Relaxed surfaces of Mn7Si2B6 (Cmmm)

Miller indices refer to the conventional cell with roughly a = 2.9 Å, b = 91.5 Å, c = 3.0 Å. A slab's termination, or an adsorbate's site, needn't be the most stable one. Unless it was free, the lattice is the bulk crystal's, which may come from another functional.

A (010) slab (36 B, 42 Mn and 12 Si atoms, net moment 60.6 μB), relaxed in r2SCAN with the first 76 atoms held:
90
Lattice="2.9435 0 0 0 5.9622 0 0 0 59.9334" pbc="T T F"
Mn 0 1.491 11.999
Mn 0 4.472 11.999
Si 1.472 0 13.387
Si 1.472 2.981 13.387
Mn 0 1.491 14.814
Mn 0 4.472 14.814
B 1.472 0 15.445
B 1.472 2.981 15.445
B 0 0 16.424
B 0 2.981 16.424
Mn 1.472 1.491 17.018
Mn 1.472 4.472 17.018
Mn 0 0 18.637
Mn 0 2.981 18.637
B 1.472 1.491 19.213
B 1.472 4.472 19.213
B 0 1.491 20.258
B 0 4.472 20.258
Mn 1.472 0 20.829
Mn 1.472 2.981 20.829
Mn 0 1.491 22.445
Mn 0 4.472 22.445
B 1.472 0 23.023
B 1.472 2.981 23.023
B 0 0 24.065
B 0 2.981 24.065
Mn 1.472 1.491 24.642
Mn 1.472 4.472 24.642
Mn 0 0 26.256
Mn 0 2.981 26.256
B 1.472 1.491 26.833
B 1.472 4.472 26.833
B 0 1.491 27.876
B 0 4.472 27.876
Mn 1.472 0 28.453
Mn 1.472 2.981 28.453
Mn 0 1.491 30.067
Mn 0 4.472 30.067
B 1.472 0 30.644
B 1.472 2.981 30.644
B 0 0 31.687
B 0 2.981 31.687
Mn 1.472 1.491 32.264
Mn 1.472 4.472 32.264
Mn 0 0 33.878
Mn 0 2.981 33.878
B 1.472 1.491 34.454
B 1.472 4.472 34.454
B 0 1.491 35.497
B 0 4.472 35.497
Mn 1.472 0 36.075
Mn 1.472 2.981 36.075
Mn 0 1.491 37.689
Mn 0 4.472 37.689
B 1.472 0 38.265
B 1.472 2.981 38.265
B 0 0 39.308
B 0 2.981 39.308
Mn 1.472 1.491 39.885
Mn 1.472 4.472 39.885
Mn 0 0 41.502
Mn 0 2.981 41.502
B 1.472 1.491 42.072
B 1.472 4.472 42.072
B 0 1.491 43.118
B 0 4.472 43.118
Mn 1.472 0 43.694
Mn 1.472 2.981 43.694
Mn 0 1.491 45.312
Mn 0 4.472 45.312
B 1.472 0 45.906
B 1.472 2.981 45.906
B 0 0 46.886
B 0 2.981 46.886
Mn 1.472 1.491 47.516
Mn 1.472 4.472 47.516
Si 0 1.491 7.194
Mn 1.472 0.072 8.45
Mn 1.472 2.909 8.45
Si 0 4.472 9.343
Si 0 1.491 9.579
Si 1.472 3.018 10.863
Si 1.472 5.925 10.863
Si 0 0.021 48.986
Si 0 2.96 48.986
Mn 1.472 1.491 50.279
Mn 1.472 4.472 50.261
Si 0 0.066 51.489
Si 0 2.915 51.489
Si 1.472 4.472 52.788

A (010) slab (18 B, 21 Mn and 6 Si atoms, net moment 31.6 μB), relaxed in r2SCAN with the first 37 atoms held:
45
Lattice="2.9435 0 0 0 2.9811 0 0 0 58.5737" pbc="T T F"
Mn 0 1.491 11.999
Si 1.472 0 13.387
Mn 0 1.491 14.814
B 1.472 0 15.445
B 0 0 16.424
Mn 1.472 1.491 17.018
Mn 0 0 18.637
B 1.472 1.491 19.213
B 0 1.491 20.258
Mn 1.472 0 20.829
Mn 0 1.491 22.445
B 1.472 0 23.023
B 0 0 24.065
Mn 1.472 1.491 24.642
Mn 0 0 26.256
B 1.472 1.491 26.833
B 0 1.491 27.876
Mn 1.472 0 28.453
Mn 0 1.491 30.067
B 1.472 0 30.644
B 0 0 31.687
Mn 1.472 1.491 32.264
Mn 0 0 33.878
B 1.472 1.491 34.454
B 0 1.491 35.497
Mn 1.472 0 36.075
Mn 0 1.491 37.689
B 1.472 0 38.265
B 0 0 39.308
Mn 1.472 1.491 39.885
Mn 0 0 41.502
B 1.472 1.491 42.072
B 0 1.491 43.118
Mn 1.472 0 43.694
Mn 0 1.491 45.312
B 1.472 0 45.906
B 0 0 46.886
Si 0 1.491 6.967
Mn 1.472 0 8.416
Si 0 1.491 9.504
Si 1.472 0 10.889
Mn 1.472 1.491 47.505
Si 0 0 48.972
Mn 1.472 1.491 50.296
Si 0 0 51.429

A (010) slab with MnSi2 beyond the crystal's formula (18 B, 22 Mn and 8 Si atoms, net moment 31.9 μB), relaxed in r2SCAN:
48
Lattice="2.9435 0 0 0 2.9811 0 0 0 62.3305" pbc="T T F"
Si 0 1.491 6.962
Mn 1.472 0 8.419
Si 0 1.491 9.504
Si 1.472 0 10.888
Mn 0 1.491 12.006
Si 1.472 0 13.377
Mn 0 1.491 14.818
B 1.472 0 15.441
B 0 0 16.423
Mn 1.472 1.491 17.02
Mn 0 0 18.638
B 1.472 1.491 19.214
B 0 1.491 20.259
Mn 1.472 0 20.83
Mn 0 1.491 22.446
B 1.472 0 23.024
B 0 0 24.066
Mn 1.472 1.491 24.643
Mn 0 0 26.257
B 1.472 1.491 26.834
B 0 1.491 27.877
Mn 1.472 0 28.453
Mn 0 1.491 30.067
B 1.472 0 30.644
B 0 0 31.687
Mn 1.472 1.491 32.264
Mn 0 0 33.878
B 1.472 1.491 34.454
B 0 1.491 35.497
Mn 1.472 0 36.074
Mn 0 1.491 37.688
B 1.472 0 38.264
B 0 0 39.307
Mn 1.472 1.491 39.884
Mn 0 0 41.501
B 1.472 1.491 42.072
B 0 1.491 43.116
Mn 1.472 0 43.692
Mn 0 1.491 45.311
B 1.472 0 45.907
B 0 0 46.889
Mn 1.472 1.491 47.512
Si 0 0 48.953
Mn 1.472 1.491 50.325
Si 0 0 51.443
Si 1.472 1.491 52.827
Mn 0 0 53.911
Si 1.472 1.491 55.368

A (010) slab with Mn2Si2 beyond the crystal's formula (36 B, 44 Mn and 14 Si atoms, net moment 61.2 μB), relaxed in r2SCAN:
94
Lattice="4.1895 0 0 0.0531 4.1891 0 0 0 62.3305" pbc="T T F"
Si 1.061 1.047 7.251
Mn 3.156 1.047 8.456
Mn 1.087 3.142 8.456
Si 3.182 3.142 9.395
Si 1.061 1.047 9.574
Si 3.156 1.047 10.87
Si 1.087 3.142 10.87
Mn 1.061 1.047 12.02
Mn 3.182 3.142 12.033
Si 3.155 1.047 13.359
Si 1.087 3.142 13.359
Mn 1.061 1.047 14.82
Mn 3.182 3.142 14.823
B 3.156 1.047 15.433
B 1.087 3.142 15.433
B 2.122 2.095 16.419
B 0.053 4.189 16.419
Mn 2.095 0 17.019
Mn 0.027 2.094 17.019
Mn 0 0 18.638
Mn 2.122 2.095 18.638
B 2.095 0 19.213
B 0.027 2.094 19.213
B 1.061 1.047 20.258
B 3.182 3.142 20.258
Mn 3.156 1.047 20.831
Mn 1.087 3.142 20.831
Mn 1.061 1.047 22.447
Mn 3.182 3.142 22.447
B 3.156 1.047 23.024
B 1.087 3.142 23.024
B 0 0 24.066
B 2.121 2.094 24.066
Mn 2.095 0 24.643
Mn 0.027 2.094 24.643
Mn 0 0 26.256
Mn 2.121 2.094 26.256
B 2.095 0 26.834
B 0.027 2.094 26.834
B 1.061 1.047 27.876
B 3.182 3.142 27.876
Mn 3.155 1.047 28.453
Mn 1.087 3.142 28.453
Mn 1.061 1.047 30.067
Mn 3.182 3.142 30.067
B 3.155 1.047 30.644
B 1.087 3.142 30.644
B 0 0 31.687
B 2.121 2.095 31.687
Mn 2.095 0 32.264
Mn 0.027 2.095 32.264
Mn 0 0 33.877
Mn 2.121 2.095 33.877
B 2.095 0 34.454
B 0.027 2.095 34.454
B 1.061 1.047 35.497
B 3.182 3.142 35.497
Mn 3.155 1.047 36.074
Mn 1.087 3.142 36.074
Mn 1.061 1.047 37.688
Mn 3.182 3.142 37.688
B 3.155 1.047 38.264
B 1.087 3.142 38.264
B 0 0 39.307
B 2.121 2.095 39.307
Mn 2.095 0 39.883
Mn 0.026 2.095 39.883
Mn 0 0 41.499
Mn 2.121 2.095 41.499
B 2.095 0 42.072
B 0.026 2.095 42.072
B 1.06 1.047 43.117
B 3.182 3.142 43.117
Mn 3.155 1.047 43.692
Mn 1.087 3.142 43.692
Mn 1.06 1.048 45.311
Mn 3.182 3.142 45.311
B 3.155 1.047 45.912
B 1.087 3.142 45.912
B 0 0 46.898
B 2.121 2.095 46.898
Mn 2.095 0 47.508
Mn 0.026 2.095 47.51
Si 0 0 48.971
Si 2.121 2.095 48.971
Mn 2.095 0 50.297
Mn 0.026 2.095 50.311
Si 0 0 51.46
Si 2.121 2.095 51.46
Si 0.026 2.095 52.756
Si 2.094 0 52.936
Mn 0 0 53.875
Mn 2.121 2.095 53.875
Si 0.026 2.095 55.079

A (010) slab with Mn3Si6 beyond the crystal's formula (18 B, 24 Mn and 12 Si atoms, net moment 34 μB), relaxed in r2SCAN:
54
Lattice="2.9435 0 0 0 2.9811 0 0 0 70.0307" pbc="T T F"
Si 0 0 7.066
Mn 1.472 1.491 8.552
Si 0 0 9.619
Si 1.472 1.491 10.988
Mn 0 0 12.205
Si 1.472 1.491 13.39
Si 0 0 14.749
Mn 1.472 1.491 15.857
Si 0 0 17.238
Mn 1.472 1.491 18.669
B 0 0 19.297
B 1.472 0 20.277
Mn 0 1.491 20.871
Mn 1.472 0 22.489
B 0 1.491 23.065
B 1.472 1.491 24.11
Mn 0 0 24.68
Mn 1.472 1.491 26.296
B 0 0 26.874
B 1.472 0 27.916
Mn 0 1.491 28.493
Mn 1.472 0 30.106
B 0 1.491 30.684
B 1.472 1.491 31.727
Mn 0 0 32.303
Mn 1.472 1.491 33.917
B 0 0 34.494
B 1.472 0 35.537
Mn 0 1.491 36.114
Mn 1.472 0 37.728
B 0 1.491 38.304
B 1.472 1.491 39.347
Mn 0 0 39.924
Mn 1.472 1.491 41.538
B 0 0 42.114
B 1.472 0 43.157
Mn 0 1.491 43.734
Mn 1.472 0 45.351
B 0 1.491 45.921
B 1.472 1.491 46.966
Mn 0 0 47.542
Mn 1.472 1.491 49.16
B 0 0 49.754
B 1.472 0 50.734
Mn 0 1.491 51.362
Si 1.472 0 52.793
Mn 0 1.491 54.173
Si 1.472 0 55.281
Si 0 1.491 56.64
Mn 1.472 0 57.826
Si 0 1.491 59.043
Si 1.472 0 60.412
Mn 0 1.491 61.479
Si 1.472 0 62.965

A (010) slab with B6Mn5 beyond the crystal's formula (72 B, 82 Mn and 22 Si atoms, net moment 123.1 μB), relaxed in r2SCAN:
176
Lattice="2.9435 0 0 0 5.9622 0 0 0 103.1896" pbc="T T F"
Si 0 1.491 7.146
Si 1.472 3.046 8.447
Si 1.472 5.897 8.447
Mn 0 1.491 9.679
Mn 0 4.472 9.658
Si 1.472 3.009 10.951
Si 1.472 5.934 10.951
Mn 0 1.491 12.41
Mn 0 4.472 12.44
B 1.472 0 13.042
B 1.472 2.981 13.042
B 0 2.985 14.035
B 0 5.959 14.035
Mn 1.472 1.491 14.627
Mn 1.472 4.472 14.634
Mn 0 -0.001 16.249
Mn 0 2.982 16.249
B 1.472 1.491 16.825
B 1.472 4.472 16.825
B 0 1.491 17.87
B 0 4.472 17.871
Mn 1.472 0.001 18.443
Mn 1.472 2.981 18.443
Mn 0 1.491 20.058
Mn 0 4.472 20.058
B 1.472 0 20.635
B 1.472 2.981 20.635
B 0 0 21.678
B 0 2.981 21.678
Mn 1.472 1.491 22.254
Mn 1.472 4.472 22.254
Mn 0 0 23.868
Mn 0 2.981 23.868
B 1.472 1.491 24.445
B 1.472 4.472 24.445
B 0 1.491 25.487
B 0 4.472 25.488
Mn 1.472 0 26.064
Mn 1.472 2.981 26.064
Mn 0 1.491 27.677
Mn 0 4.472 27.677
B 1.472 0 28.254
B 1.472 2.981 28.254
B 0 0 29.297
B 0 2.981 29.297
Mn 1.472 1.491 29.874
Mn 1.472 4.472 29.874
Mn 0 0 31.487
Mn 0 2.981 31.487
B 1.472 1.491 32.063
B 1.472 4.472 32.063
B 0 1.491 33.106
B 0 4.472 33.106
Mn 1.472 0 33.683
Mn 1.472 2.981 33.683
Mn 0 1.491 35.297
Mn 0 4.472 35.297
B 1.472 0 35.873
B 1.472 2.981 35.873
B 0 0 36.916
B 0 2.981 36.916
Mn 1.472 1.491 37.493
Mn 1.472 4.472 37.493
Mn 0 0 39.109
Mn 0 2.981 39.109
B 1.472 1.491 39.679
B 1.472 4.472 39.679
B 0 1.491 40.724
B 0 4.472 40.724
Mn 1.472 0 41.299
Mn 1.472 2.981 41.299
Mn 0 1.491 42.918
Mn 0 4.472 42.918
B 1.472 0 43.511
B 1.472 2.981 43.511
B 0 0 44.49
B 0 2.981 44.49
Mn 1.472 1.491 45.121
Mn 1.472 4.472 45.122
Si 0 0 46.548
Si 0 2.981 46.548
Mn 1.472 1.491 47.936
Mn 1.472 4.472 47.935
Si 0 0 49.038
Si 0 2.981 49.038
Si 1.472 1.491 50.396
Si 1.472 4.472 50.396
Mn 0 0 51.595
Mn 0 2.981 51.595
Si 1.472 1.491 52.793
Si 1.472 4.472 52.793
Si 0 0 54.152
Si 0 2.981 54.152
Mn 1.472 1.491 55.254
Mn 1.472 4.472 55.254
Si 0 0 56.642
Si 0 2.981 56.642
Mn 1.472 1.491 58.068
Mn 1.472 4.472 58.068
B 0 0 58.699
B 0 2.981 58.699
B 1.472 0 59.679
B 1.472 2.981 59.679
Mn 0 1.491 60.272
Mn 0 4.472 60.272
Mn 1.472 0 61.89
Mn 1.472 2.981 61.89
B 0 1.491 62.466
B 0 4.472 62.466
B 1.472 1.491 63.511
B 1.472 4.472 63.511
Mn 0 0 64.081
Mn 0 2.981 64.081
Mn 1.472 1.491 65.697
Mn 1.472 4.472 65.697
B 0 0 66.274
B 0 2.981 66.274
B 1.472 0 67.316
B 1.472 2.981 67.316
Mn 0 1.491 67.893
Mn 0 4.472 67.893
Mn 1.472 0 69.506
Mn 1.472 2.981 69.506
B 0 1.491 70.084
B 0 4.472 70.084
B 1.472 1.491 71.126
B 1.472 4.472 71.126
Mn 0 0 71.702
Mn 0 2.981 71.702
Mn 1.472 1.491 73.316
Mn 1.472 4.472 73.316
B 0 0 73.893
B 0 2.981 73.893
B 1.472 0 74.936
B 1.472 2.981 74.936
Mn 0 1.491 75.512
Mn 0 4.472 75.512
Mn 1.472 0 77.126
Mn 1.472 2.981 77.126
B 0 1.491 77.702
B 0 4.472 77.702
B 1.472 1.491 78.745
B 1.472 4.472 78.745
Mn 0 0 79.322
Mn 0 2.981 79.322
Mn 1.472 1.491 80.935
Mn 1.472 4.472 80.935
B 0 0 81.512
B 0 2.981 81.512
B 1.472 0 82.554
B 1.472 2.981 82.554
Mn 0 1.491 83.131
Mn 0 4.472 83.131
Mn 1.472 -0.001 84.747
Mn 1.472 2.982 84.747
B 0 1.491 85.319
B 0 4.472 85.319
B 1.472 1.491 86.364
B 1.472 4.472 86.365
Mn 0 0.001 86.94
Mn 0 2.981 86.94
Mn 1.472 1.491 88.556
Mn 1.472 4.472 88.563
B 0 0.003 89.155
B 0 2.978 89.155
B 1.472 0 90.147
B 1.472 2.981 90.147
Mn 0 1.491 90.75
Mn 0 4.472 90.78
Si 1.472 0.028 92.239
Si 1.472 2.953 92.239
Mn 0 1.491 93.531
Mn 0 4.472 93.511
Si 1.472 0.065 94.743
Si 1.472 2.916 94.743
Si 0 4.472 96.043
